Relaxed surfaces of Sc3Sb2S (Immm)

Miller indices refer to the conventional cell with roughly a = 4.0 Å, b = 5.7 Å, c = 11.9 Å. A slab's termination, or an adsorbate's site, needn't be the most stable one. Unless it was free, the lattice is the bulk crystal's, which may come from another functional.

A (103) slab (5 S, 10 Sb and 15 Sc atoms), relaxed in r2SCAN:
30
Lattice="5.7277 0 0 -2.8639 8.4737 0 0 0 26.4825" pbc="T T F"
Sb 2.864 0.099 7.298
Sb 2.864 5.765 7.322
S 0 2.887 7.73
Sc 0 5.587 7.654
Sc 2.864 2.923 7.771
Sc 0 0.215 7.863
Sc 2.864 0.12 10.327
S 0 0.111 10.405
Sc 0 2.788 10.364
Sb 0 5.733 10.414
Sb 2.864 2.998 10.532
Sc 2.864 5.919 10.501
Sc 0 0.004 13.052
Sb 2.864 0.248 13.214
Sc 0 5.842 13.241
S 2.864 5.842 13.241
Sb 0 2.963 13.268
Sc 2.864 3.207 13.431
Sb 0 0.213 15.951
Sc 2.864 5.765 15.981
Sc 2.864 0.423 16.119
S 2.864 3.1 16.078
Sb 0 5.951 16.068
Sc 0 3.091 16.156
Sc 2.864 2.996 18.619
Sc 0 0.288 18.711
S 2.864 0.324 18.752
Sc 0 6.097 18.829
Sb 0 3.112 19.184
Sb 2.864 5.92 19.161

A (010) slab (5 S, 10 Sb and 15 Sc atoms), relaxed in r2SCAN:
30
Lattice="3.9602 0 0 0 12.0856 0 0 0 26.3554" pbc="T T F"
Sb 1.98 2.078 7.247
Sb 1.98 10.008 7.247
Sc 0 4.175 7.619
S 1.98 6.043 7.573
Sc 0 7.91 7.619
Sc 0 0 7.729
S 0 0 10.336
Sc 1.98 1.819 10.277
Sc 1.98 10.267 10.277
Sb 0 3.957 10.36
Sc 1.98 6.043 10.394
Sb 0 8.129 10.36
Sc 0 0 13.178
Sb 1.98 2.072 13.178
Sc 0 4.223 13.178
S 1.98 6.043 13.178
Sc 0 7.863 13.178
Sb 1.98 10.014 13.178
S 0 0 16.02
Sb 0 3.957 15.995
Sc 1.98 6.043 15.961
Sb 0 8.129 15.995
Sc 1.98 1.819 16.078
Sc 1.98 10.267 16.078
Sc 0 0 18.626
Sc 0 4.175 18.736
Sc 0 7.91 18.736
S 1.98 6.043 18.782
Sb 1.98 2.078 19.108
Sb 1.98 10.008 19.108
